Relaxed crystal structures

NaCu2SbSe4 (I-42m), relaxed in HSE06:
{"group": "I-42m", "cell": {"a": 6.178, "c": 10.716}, "sites": [["Cu", "4d", 0, 0.5, 0.25], ["Na", "2a", 0, 0, 0], ["Sb", "2b", 0, 0, 0.5], ["Se", "8i", 0.2272, 0.2272, 0.356]]}

Cu3TaS4 (I-42m), relaxed in HSE06:
{"group": "I-42m", "cell": {"a": 5.381, "c": 10.644}, "sites": [["Cu", "4d", 0, 0.5, 0.25], ["Cu", "2a", 0, 0, 0], ["Ta", "2b", 0, 0, 0.5], ["S", "8i", 0.246, 0.246, 0.3754]]}

Cu3AsS4 (P-43m), no spin, relaxed in HSE06:
{"group": "P-43m", "cell": {"a": 5.812}, "sites": [["Cu", "3c", 0, 0.5, 0.5], ["As", "1b", 0.5, 0.5, 0.5], ["S", "4e", 0.2841, 0.2841, 0.2841]]}
